Relaxed structures: P4/mmm TiAlN2(001) [rock salt (100)] on Fm-3m LiF(100)

1 cell of TiAlN2(001) on 1 of LiF(100), with [010] along [011]; the film is strained by −4.1% and −4.1% in the plane and +3.8% along its normal. The learned potential PET-MAD placed the film on the substrate, for up to three pairs of terminations. DFT then relaxed up to 6 Å on each side of the interface, with the rest of the substrate held and the rest of the film rigid, and the same atoms of each slab alone.

The interface (3 Al, 9 F, 9 Li, 6 N and 3 Ti atoms), relaxed in r2SCAN+rVV10:
30
Lattice="2.8046 0 0 0 2.8046 0 0 0 43.2" pbc="T T F"
F 1.407 1.402 7.173
Li 0.002 2.803 7.255
Li 1.407 1.404 9.189
F 0.003 2.804 9.2
Li 0 0 11.188
F 1.402 1.402 11.188
F 0 0 13.172
Li 1.402 1.402 13.172
Li 0 0 15.155
F 1.402 1.402 15.155
F 0 0 17.138
Li 1.402 1.402 17.138
Li 0.001 0 19.128
F 1.403 1.403 19.124
F 0.002 0.001 21.119
Li 1.404 1.403 21.12
F 1.406 1.403 23.115
Li 0.003 0.001 23.151
N 0.004 0.001 25.224
Al 1.406 1.403 25.293
Ti 0.004 0.001 27.443
N 1.406 1.403 27.447
N 0.004 0.001 29.645
Al 1.406 1.403 29.611
Ti 0.004 0.001 31.82
N 1.407 1.403 31.82
N 0.003 0.001 33.961
Al 1.407 1.404 33.954
Ti 0.003 0.002 36.019
N 1.405 1.404 36.135

The slab of Fm-3m LiF(100) alone (9 F and 9 Li atoms), relaxed in r2SCAN+rVV10:
18
Lattice="2.8046 0 0 0 2.8046 0 0 0 30.24" pbc="T T F"
F 1.407 1.402 7.135
Li 0.002 2.803 7.217
Li 1.407 1.404 9.15
F 0.003 2.804 9.161
Li 0 0 11.15
F 1.402 1.402 11.15
F 0 0 13.133
Li 1.402 1.402 13.133
Li 0 0 15.117
F 1.402 1.402 15.117
F 0 0 17.1
Li 1.402 1.402 17.1
Li 2.801 0.001 19.09
F 1.4 1.404 19.09
F 2.801 0.002 21.078
Li 1.397 1.404 21.09
Li 2.798 0 23.031
F 1.398 1.405 23.09

The strained slab of P4/mmm TiAlN2(001) [rock salt (100)] alone (3 Al, 6 N and 3 Ti atoms), relaxed in r2SCAN+rVV10:
12
Lattice="2.8046 0 0 0 2.8046 0 0 0 24" pbc="T T F"
N 0.011 0.001 6.501
Al 1.414 1.403 6.598
Ti 0.011 0.001 8.728
N 1.414 1.403 8.74
N 0.012 0 10.933
Al 1.414 1.403 10.898
Ti 0.011 0.001 13.108
N 1.414 1.403 13.108
N 0.01 0.001 15.249
Al 1.414 1.404 15.241
Ti 0.01 0.001 17.306
N 1.412 1.404 17.423

The interface (3 Al, 9 F, 9 Li, 6 N and 3 Ti atoms), relaxed in r2SCAN+rVV10:
30
Lattice="2.8046 0 0 0 2.8046 0 0 0 43.2" pbc="T T F"
F 1.407 1.402 7.089
Li 0.002 2.803 7.171
Li 1.407 1.404 9.104
F 0.003 2.804 9.115
Li 0 0 11.104
F 1.402 1.402 11.104
F 0 0 13.088
Li 1.402 1.402 13.088
Li 0 0 15.071
F 1.402 1.402 15.071
F 0 0 17.054
Li 1.402 1.402 17.054
Li 0 0 19.042
F 1.403 1.403 19.041
F 0.001 0.001 21.038
Li 1.403 1.403 21.032
F 1.404 1.404 23.022
Li 0.002 0.001 23.076
N 0.002 0.002 25.287
Ti 1.405 1.404 25.319
Al 0.002 0.002 27.442
N 1.405 1.404 27.456
N 0.002 0.002 29.638
Ti 1.405 1.404 29.638
Al 0.002 0.002 31.821
N 1.405 1.404 31.821
N 0.003 0.001 33.978
Ti 1.406 1.403 33.977
Al 0.002 0.004 36.126
N 1.402 1.405 36.209

The strained slab of P4/mmm TiAlN2(001) [rock salt (100)] alone (3 Al, 6 N and 3 Ti atoms), relaxed in r2SCAN+rVV10:
12
Lattice="2.8046 0 0 0 2.8046 0 0 0 24" pbc="T T F"
N 0.006 0.001 6.517
Ti 1.409 1.403 6.55
Al 0.006 0.001 8.665
N 1.408 1.403 8.669
N 0.005 0.001 10.854
Ti 1.408 1.403 10.857
Al 0.005 0.001 13.039
N 1.407 1.403 13.039
N 0.006 0 15.195
Ti 1.408 1.402 15.195
Al 0.004 0.003 17.343
N 1.404 1.404 17.426
